Relaxed structures from a DFT study of an O vacancy holding one H in amorphous In-Zn oxide (In:Zn = 2:1)

They can include metastable forms and reference structures, such as a clean host or a free molecule. Learned potentials proposed many of the starting structures, and made any amorphous part.

A periodic cell (HIn48O95Zn24, charge +1), relaxed in r2SCAN:
168
Lattice="13.0532 0 0 0 13.0532 0 0 0 13.0532" pbc="T T T"
O 9.879 8.844 0.202
Zn 4.296 4.642 0.275
O 0.206 7.976 0.318
Zn 10.253 10.793 0.447
In 0.913 12.259 0.362
O 5.268 6.274 0.573
O 7.21 3.455 0.724
O 4.653 11.413 0.692
In 11.05 0.788 0.792
O 5.253 0.96 0.821
Zn 6.499 10.519 0.767
O 11.95 11.867 0.859
O 9.24 12.723 0.864
O 12.555 5.049 0.964
O 2.592 5.457 0.963
In 7.417 5.549 0.971
O 2.464 0.545 1.206
O 12.947 1.595 1.194
O 9.529 4.933 1.23
O 3.293 8.82 1.43
O 7.891 7.542 1.558
Zn 3.751 6.983 1.701
O 4.057 3.234 1.758
Zn 5.906 2.528 1.878
In 0.189 6.924 2.057
Zn 8.775 3.11 2.207
In 12.409 3.363 2.228
Zn 9.653 8.376 2.219
Zn 7.931 13.044 2.202
O 10.519 2.126 2.342
In 4.2 12.896 2.305
O 7.075 11.194 2.398
O 1.164 11.518 2.363
O 10.262 10.312 2.475
In 1.016 0.811 2.832
In 12.229 10.888 2.83
O 7.375 1.737 2.928
Zn 10.279 5.541 2.927
In 2.365 9.883 2.89
In 2.827 4.479 2.995
O 6.561 5.435 2.992
O 11.232 7.285 3.014
H 3.929 6.23 3.172
O 0.514 8.901 3.183
In 6.696 7.516 3.317
O 1.148 2.949 3.432
O 1.232 5.812 3.437
O 3.828 11.256 3.669
O 9.022 4.258 3.836
O 11.653 4.428 3.803
Zn 5.678 10.557 3.834
O 12.31 12.974 3.78
O 8.435 8.72 3.884
O 9.046 12.891 3.937
Zn 10.625 0.964 4.049
In 8.786 10.816 3.961
O 2.456 0.656 4.253
O 5.262 8.705 4.281
O 5.17 0.706 4.364
In 7.312 4.786 4.847
In 12.175 8.222 4.784
In 7.272 0.669 4.902
O 11.892 10.308 4.915
O 6.946 11.486 4.919
O 3.557 3.865 5.011
In 0.097 5.166 5.067
Zn 10.263 3.679 5.242
Zn 4.832 2.41 5.375
O 7.014 6.813 5.398
Zn 12.866 12.099 5.408
In 1.893 2.321 5.454
In 3.639 12.56 5.557
O 10.214 1.816 5.757
O 6.658 2.992 5.905
O 0.34 7.041 5.91
In 8.57 8.201 5.901
O 10.522 7.681 6.249
O 9.128 10.335 6.156
In 5.28 7.931 6.284
O 1.542 11.808 6.311
O 11.628 4.526 6.42
O 1.261 4.098 6.458
O 8.807 4.808 6.546
O 0.28 1.582 6.636
O 3.517 1.451 6.656
O 4.921 11.442 6.774
O 7.872 0.124 6.933
In 3.068 5.039 6.886
In 11.094 10.201 6.914
In 7.157 11.038 6.904
O 11.632 12.296 7.019
O 6.997 8.857 7.232
O 4.833 6.096 7.261
In 10.009 0.587 7.417
O 3.679 8.825 7.389
O 0.018 9.395 7.446
In 10.417 5.86 7.521
In 2.006 10.079 7.56
In 7.754 3.505 7.699
In 12.558 3.202 7.754
Zn 0.5 7.371 7.836
In 0.531 13.048 7.938
O 2.127 6.293 8.377
O 3.659 3.808 8.633
O 8.822 2.049 8.689
In 3.581 1.745 8.75
O 11.906 6.804 8.786
O 2.648 11.704 8.76
In 4.705 11.694 8.806
O 10.874 4.223 8.944
Zn 5.248 5.076 8.945
O 10.679 9.723 8.874
O 5.302 0.668 8.981
O 8.944 6.706 8.991
Zn 7.452 7.977 8.957
O 6.877 11.333 9.02
In 7.397 0.449 9.06
In 3.535 7.777 9.243
O 11.812 1.482 9.252
O 9.46 12.615 9.326
O 1.678 1.162 9.372
O 0.605 3.867 9.428
O 6.875 4.263 9.435
Zn 12.754 9.814 9.418
O 1.671 8.861 9.478
O 0.015 11.743 9.543
O 5.698 8.21 9.826
Zn 9.377 10.725 9.878
In 10.462 7.939 9.983
In 2.399 4.83 10.098
In 10.235 2.725 10.296
In 12.231 5.321 10.285
O 4.197 5.969 10.334
Zn 8.364 5.494 10.444
O 8.443 9.06 10.438
In 1.972 12.355 10.616
In 11.509 12.745 10.55
In 6.527 10.023 10.752
In 0.408 2.292 10.885
O 4.65 11.045 10.854
O 12.248 8.78 10.967
O 7.097 1.048 11.171
O 1.007 6.022 11.225
O 3.525 0.59 11.408
O 8.83 3.85 11.351
O 10.787 6.409 11.535
In 1.198 8.157 11.501
O 11.824 3.613 11.591
O 3.36 8.2 11.589
O 10.209 11.39 11.572
O 0.285 0.33 11.694
In 6.88 3.126 11.667
In 5.357 7.146 11.735
O 10.396 1.135 11.792
O 1.957 3.345 11.911
O 7.43 6.42 11.904
In 8.691 12.896 11.923
O 4.841 3.384 11.953
In 5.329 12.795 12.088
O 1.83 10.876 12.151
O 7.103 11.56 12.162
Zn 8.154 8.152 12.65
O 6.206 9.007 12.615
Zn 11.483 8.01 12.656
In 3.68 9.942 12.663
Zn 10.739 4.82 12.821
Zn 1.111 4.918 12.902
In 3.4 2.049 12.96

A periodic cell (HIn48O95Zn24, charge +1), relaxed in HSE06:
168
Lattice="13.0532 0 0 0 13.0532 0 0 0 13.0532" pbc="T T T"
O 9.89 8.857 0.204
Zn 4.306 4.635 0.285
O 0.216 7.93 0.305
Zn 10.26 10.804 0.443
In 0.897 12.292 0.371
O 5.27 6.275 0.555
O 4.656 11.39 0.669
In 11.042 0.789 0.789
O 5.257 0.93 0.825
O 7.214 3.461 0.75
Zn 6.5 10.516 0.752
O 9.239 12.721 0.847
O 11.944 11.879 0.867
O 12.565 5.015 0.975
O 2.592 5.444 0.958
In 7.42 5.555 0.981
O 2.467 0.545 1.233
O 12.939 1.565 1.227
O 9.528 4.937 1.221
O 3.292 8.84 1.43
O 7.907 7.534 1.576
Zn 3.737 6.987 1.663
O 4.047 3.223 1.752
Zn 5.9 2.504 1.876
In 0.182 6.916 2.055
Zn 8.769 3.102 2.224
In 12.423 3.343 2.244
Zn 9.668 8.386 2.218
Zn 7.938 13.018 2.195
O 10.518 2.112 2.337
In 4.199 12.84 2.253
O 7.06 11.179 2.4
O 1.144 11.521 2.356
O 10.267 10.32 2.498
In 12.217 10.914 2.845
In 1.021 0.802 2.853
O 7.364 1.703 2.937
Zn 10.288 5.513 2.923
In 2.334 9.889 2.863
In 2.828 4.481 2.991
O 6.584 5.454 3.006
O 11.238 7.272 3.011
H 3.905 6.214 3.162
O 0.506 8.903 3.171
In 6.73 7.513 3.338
O 1.156 2.933 3.428
O 1.212 5.793 3.418
O 3.81 11.258 3.647
O 9.019 4.247 3.844
O 11.659 4.402 3.807
Zn 5.657 10.54 3.832
O 12.312 12.96 3.798
O 8.448 8.723 3.897
O 9.03 12.868 3.944
Zn 10.614 0.946 4.046
In 8.775 10.805 3.969
O 2.38 0.633 4.331
O 5.284 8.682 4.288
O 5.151 0.707 4.38
In 12.163 8.225 4.763
In 7.237 0.616 4.877
In 7.33 4.802 4.858
O 11.909 10.298 4.93
O 6.933 11.457 4.924
O 3.538 3.867 5.003
In 0.087 5.173 5.057
Zn 10.263 3.669 5.258
Zn 4.836 2.431 5.387
O 7.043 6.819 5.414
Zn 12.877 12.099 5.434
In 1.882 2.334 5.465
In 3.64 12.583 5.562
O 10.232 1.8 5.758
O 6.638 3.06 5.921
O 0.318 7.047 5.879
In 8.577 8.219 5.91
O 10.515 7.685 6.248
O 9.132 10.344 6.168
In 5.283 7.933 6.284
O 1.259 4.119 6.437
O 11.634 4.54 6.421
O 1.534 11.822 6.375
O 8.83 4.8 6.547
O 3.519 1.474 6.652
O 0.287 1.611 6.684
O 4.904 11.476 6.785
O 7.841 0.126 6.911
In 3.06 5.048 6.868
In 11.108 10.204 6.917
In 7.141 11.038 6.907
O 11.616 12.303 7.032
O 4.81 6.109 7.224
O 6.994 8.864 7.222
In 9.961 0.56 7.381
O 3.678 8.83 7.388
In 10.417 5.862 7.517
O 0.042 9.4 7.467
In 2.017 10.09 7.591
In 7.759 3.516 7.692
In 12.559 3.229 7.754
Zn 0.491 7.373 7.808
In 0.518 0.013 7.958
O 2.131 6.303 8.356
O 3.643 3.821 8.619
In 3.584 1.766 8.723
O 8.813 2.044 8.662
O 11.907 6.786 8.777
O 2.667 11.673 8.812
In 4.707 11.72 8.818
O 10.881 4.209 8.934
Zn 5.229 5.098 8.921
O 10.701 9.714 8.867
O 5.296 0.689 8.991
O 8.96 6.715 8.993
Zn 7.465 7.998 8.955
O 6.859 11.348 9.007
In 7.39 0.456 9.053
In 3.537 7.785 9.234
O 11.849 1.5 9.323
O 9.444 12.627 9.304
O 1.709 1.159 9.373
O 0.607 3.876 9.419
O 6.871 4.312 9.374
Zn 12.768 9.831 9.43
O 1.694 8.853 9.504
O 0.014 11.766 9.554
O 5.699 8.211 9.829
Zn 9.409 10.734 9.862
In 10.481 7.93 9.962
In 2.388 4.85 10.063
In 10.236 2.725 10.291
In 12.221 5.311 10.277
O 4.182 5.986 10.323
Zn 8.322 5.483 10.426
O 8.446 9.088 10.405
In 1.976 12.38 10.628
In 11.523 12.773 10.565
In 6.537 10.025 10.75
In 0.408 2.301 10.866
O 4.675 11.041 10.857
O 12.263 8.762 10.955
O 7.106 1.037 11.169
O 1.002 5.997 11.211
O 8.788 3.815 11.303
O 3.533 0.57 11.451
O 10.802 6.415 11.524
In 1.199 8.108 11.487
O 11.819 3.62 11.578
O 3.358 8.201 11.612
O 10.225 11.416 11.554
O 0.294 0.352 11.701
In 6.887 3.092 11.712
In 5.365 7.155 11.728
O 10.387 1.143 11.802
O 1.962 3.324 11.901
O 7.431 6.414 11.912
In 8.698 12.894 11.911
O 4.866 3.36 11.979
In 5.335 12.781 12.085
O 1.836 10.932 12.172
O 7.111 11.567 12.153
Zn 11.491 8.018 12.64
O 6.254 8.996 12.599
In 3.646 9.953 12.647
Zn 8.162 8.14 12.664
Zn 10.78 4.843 12.839
Zn 1.12 4.894 12.894
In 3.402 2.042 12.963

A periodic cell (HIn48O95Zn24, charge +1), relaxed in r2SCAN:
168
Lattice="13.0532 0 0 0 13.0532 0 0 0 13.0532" pbc="T T T"
O 0.215 7.785 0.231
O 9.886 8.885 0.174
Zn 4.535 4.571 0.317
O 6.707 3.686 0.431
In 0.961 12.186 0.406
O 5.236 6.345 0.54
Zn 10.261 10.799 0.477
O 4.761 11.461 0.555
O 5.288 1.014 0.695
Zn 6.575 10.565 0.688
In 11.097 0.71 0.847
O 9.27 12.682 0.834
Zn 3.436 7.21 0.919
O 11.995 11.787 0.886
O 12.573 4.943 0.988
O 2.664 5.455 1.021
In 7.407 5.541 0.961
O 2.505 0.53 1.181
O 12.988 1.509 1.239
O 9.428 4.65 1.183
O 3.42 9.005 1.501
O 7.915 7.494 1.571
O 4.026 3.198 1.744
Zn 5.918 2.536 1.807
In 0.01 6.93 2.093
In 4.294 12.872 2.105
Zn 7.961 0.002 2.161
Zn 9.662 8.395 2.243
Zn 8.88 3.04 2.296
In 12.44 3.273 2.27
O 7.115 11.224 2.342
O 10.589 2.067 2.389
O 1.24 11.504 2.426
O 10.282 10.326 2.538
O 11.037 7.104 2.594
O 7.435 1.801 2.761
In 1.079 0.702 2.863
In 2.706 4.366 2.929
Zn 10.214 5.455 2.866
O 0.387 8.868 2.932
In 12.299 10.75 2.869
O 6.483 5.433 2.991
In 2.544 9.884 3.104
In 6.656 7.53 3.259
O 1.173 2.889 3.424
O 1.279 5.873 3.422
O 4.019 11.455 3.603
O 11.662 4.402 3.798
Zn 5.76 10.567 3.773
O 12.32 12.961 3.81
O 9.023 4.252 3.871
O 8.355 8.766 3.854
In 8.795 10.862 3.946
O 9.036 12.965 3.917
Zn 10.669 0.958 4.091
O 5.233 8.731 4.223
O 2.414 0.648 4.385
O 5.276 0.911 4.359
In 7.303 4.814 4.836
In 7.32 0.765 4.894
O 6.968 11.547 4.889
O 3.532 3.991 4.965
In 0.023 5.326 5.02
In 0.827 8.811 5.038
O 12.279 10.298 5.032
Zn 10.284 3.705 5.277
H 1.745 11.175 5.347
Zn 4.841 2.576 5.351
O 6.969 6.829 5.364
In 1.88 2.334 5.486
Zn 12.717 12.217 5.521
In 3.895 12.713 5.481
O 10.216 1.831 5.777
O 6.716 2.99 5.845
In 8.555 8.204 5.839
O 0.587 7.042 5.992
O 9.197 10.367 6.079
In 5.298 7.984 6.234
O 1.678 11.681 6.18
O 1.193 4.137 6.374
O 11.599 4.677 6.406
O 3.58 1.558 6.64
O 8.766 4.84 6.567
O 10.385 7.745 6.554
O 0.237 1.633 6.679
O 4.985 11.482 6.739
In 11.145 9.835 6.773
O 7.875 0.143 6.924
In 2.972 5.098 6.87
In 7.206 11.052 6.866
O 11.617 12.271 7.119
O 7.021 8.871 7.207
O 4.736 6.196 7.311
In 9.972 0.536 7.409
O 3.764 8.882 7.373
O 0.173 9.313 7.52
In 10.344 5.876 7.598
In 12.6 3.365 7.71
In 7.782 3.461 7.678
In 2.113 10.1 7.723
Zn 0.504 7.303 7.925
In 0.249 0.204 8.152
O 2.1 6.263 8.438
O 3.556 3.816 8.58
In 3.585 1.749 8.746
O 8.89 2.029 8.653
O 2.678 11.827 8.707
O 11.916 6.778 8.843
O 10.777 9.77 8.822
In 4.735 11.68 8.769
O 10.919 4.175 8.93
Zn 5.197 5 8.872
Zn 7.5 7.949 8.92
In 7.386 0.473 9.049
O 5.291 0.652 9
O 6.887 11.341 8.971
O 8.957 6.659 9.109
In 3.647 7.657 9.087
O 6.593 3.853 9.296
O 1.678 1.202 9.414
O 11.871 1.396 9.384
O 0.617 3.868 9.448
Zn 12.729 9.854 9.424
O 9.405 12.653 9.39
O 1.954 8.895 9.607
O 0.071 11.732 9.605
O 5.736 8.203 9.807
Zn 9.434 10.767 9.798
In 10.48 7.998 9.952
In 2.461 4.756 10.19
In 10.222 2.692 10.297
In 12.254 5.301 10.323
O 4.246 5.974 10.302
O 8.503 9.106 10.308
In 2.01 12.363 10.614
In 6.586 10.027 10.693
In 11.581 12.7 10.717
Zn 8.809 5.627 10.803
O 4.67 11.004 10.803
In 0.381 2.286 10.918
O 12.283 8.744 10.938
O 7.098 1.07 11.139
O 8.727 3.781 11.233
O 1.05 5.982 11.24
O 3.543 0.585 11.37
In 6.701 3.183 11.408
O 10.697 6.342 11.538
In 1.244 8.123 11.479
O 11.789 3.599 11.589
O 10.243 11.354 11.567
O 4.61 3.428 11.742
In 5.45 7.138 11.682
O 0.341 0.311 11.757
O 10.436 1.139 11.849
In 8.73 12.916 11.871
O 1.873 3.34 11.975
O 7.503 6.469 11.95
O 3.358 8.034 11.994
In 5.386 12.836 11.96
O 1.856 10.863 12.124
O 7.154 11.58 12.073
O 6.291 9.027 12.567
In 3.708 9.985 12.639
Zn 11.483 8.018 12.669
Zn 8.16 8.194 12.724
In 3.368 2.059 12.904
Zn 10.835 4.738 12.931
Zn 1.141 4.955 12.958

A periodic cell (HIn48O95Zn24, charge +1), relaxed in HSE06:
168
Lattice="13.0532 0 0 0 13.0532 0 0 0 13.0532" pbc="T T T"
O 0.223 7.737 0.203
O 9.899 8.887 0.167
Zn 4.544 4.574 0.33
O 6.728 3.684 0.447
In 0.942 12.223 0.41
O 5.237 6.351 0.527
Zn 10.263 10.8 0.467
O 4.763 11.435 0.5
O 5.277 0.983 0.689
Zn 6.579 10.568 0.658
O 9.263 12.673 0.808
In 11.078 0.704 0.859
Zn 3.448 7.226 0.922
O 11.99 11.794 0.884
O 12.585 4.896 0.993
O 2.664 5.463 1.042
In 7.412 5.538 0.972
O 2.489 0.548 1.177
O 9.427 4.631 1.184
O 12.973 1.465 1.289
O 3.399 9.037 1.498
O 7.926 7.484 1.578
O 4.021 3.197 1.734
Zn 5.921 2.506 1.79
In 4.248 12.806 2.008
In 0.009 6.933 2.079
Zn 9.69 8.385 2.237
Zn 7.968 13.02 2.155
Zn 8.876 3.024 2.323
In 12.451 3.248 2.284
O 7.113 11.194 2.332
O 10.59 2.048 2.397
O 1.238 11.516 2.413
O 10.288 10.323 2.546
O 11.046 7.07 2.568
O 7.433 1.762 2.763
In 1.081 0.676 2.896
In 2.697 4.358 2.925
Zn 10.231 5.418 2.858
O 0.343 8.881 2.892
In 12.295 10.759 2.869
O 6.518 5.45 3.006
In 2.536 9.904 3.102
In 6.69 7.525 3.272
O 1.187 2.873 3.424
O 1.264 5.87 3.41
O 4.032 11.495 3.576
O 11.675 4.372 3.804
Zn 5.754 10.563 3.755
O 12.328 12.918 3.839
O 9.024 4.245 3.889
O 8.383 8.742 3.863
O 9.038 12.923 3.913
In 8.801 10.829 3.951
Zn 10.674 0.922 4.096
O 5.267 8.718 4.221
O 2.379 0.633 4.44
O 5.32 0.949 4.468
In 7.331 0.696 4.886
In 7.322 4.833 4.854
O 6.977 11.509 4.89
O 3.523 4.003 4.961
In 0.013 5.342 5.004
In 0.828 8.812 4.973
O 12.261 10.258 5.046
Zn 10.285 3.692 5.293
Zn 4.858 2.614 5.415
O 6.975 6.833 5.382
H 1.778 11.156 5.377
In 1.874 2.349 5.493
In 3.919 12.752 5.475
Zn 12.731 12.153 5.552
O 10.205 1.812 5.768
In 8.539 8.208 5.85
O 6.68 3.116 5.922
O 0.471 7.094 5.948
O 9.2 10.348 6.085
In 5.295 7.986 6.225
O 1.646 11.638 6.208
O 1.202 4.176 6.349
O 11.604 4.694 6.4
O 8.788 4.844 6.589
O 10.351 7.732 6.57
O 3.557 1.588 6.651
O 0.254 1.691 6.727
O 4.975 11.513 6.736
In 11.145 9.763 6.764
O 7.87 0.132 6.912
In 2.995 5.087 6.862
In 7.196 11.044 6.866
O 11.616 12.329 7.135
O 7.005 8.874 7.2
O 4.73 6.207 7.31
O 3.743 8.871 7.342
In 9.945 0.541 7.4
In 10.347 5.87 7.602
O 0.177 9.316 7.568
In 12.626 3.424 7.695
In 7.778 3.506 7.712
In 2.109 10.091 7.753
Zn 0.492 7.305 7.891
In 0.201 0.25 8.177
O 2.099 6.267 8.394
O 8.872 2.038 8.637
O 3.552 3.821 8.586
In 3.573 1.758 8.737
O 2.688 11.798 8.739
O 11.914 6.763 8.839
O 10.771 9.764 8.804
In 4.733 11.705 8.764
O 10.933 4.163 8.921
Zn 5.183 5.006 8.897
Zn 7.503 7.959 8.922
In 7.374 0.478 9.037
O 5.283 0.673 8.988
O 6.865 11.346 8.952
O 8.968 6.665 9.114
In 3.657 7.65 9.052
O 6.614 3.91 9.33
O 1.682 1.204 9.413
O 11.871 1.397 9.446
O 0.617 3.878 9.441
Zn 12.699 9.896 9.433
O 9.359 12.671 9.386
O 2.004 8.873 9.627
O 0.066 11.767 9.621
O 5.733 8.194 9.808
Zn 9.45 10.783 9.783
In 10.486 7.996 9.93
In 2.439 4.782 10.159
In 10.227 2.688 10.289
In 12.237 5.295 10.32
O 4.215 5.993 10.305
O 8.502 9.127 10.279
In 2.01 12.391 10.613
In 6.586 10.028 10.68
Zn 8.807 5.628 10.81
O 4.687 11.006 10.789
In 11.61 12.726 10.768
In 0.389 2.308 10.913
O 12.289 8.73 10.917
O 7.098 1.073 11.129
O 8.739 3.77 11.218
O 1.035 5.966 11.223
O 3.553 0.585 11.378
In 6.721 3.183 11.424
O 10.699 6.341 11.526
In 1.243 8.083 11.451
O 10.261 11.376 11.545
O 11.792 3.599 11.573
In 5.45 7.149 11.681
O 0.355 0.348 11.768
O 4.646 3.416 11.767
In 8.736 12.919 11.846
O 10.428 1.145 11.869
In 5.394 12.833 11.932
O 1.892 3.344 11.954
O 7.497 6.455 11.959
O 3.347 8.04 12.017
O 7.16 11.59 12.045
O 1.858 10.927 12.133
O 6.325 9.021 12.542
Zn 11.488 8.005 12.646
In 3.665 9.991 12.616
Zn 8.168 8.176 12.734
In 3.382 2.067 12.89
Zn 10.845 4.724 12.939
Zn 1.157 4.954 12.959
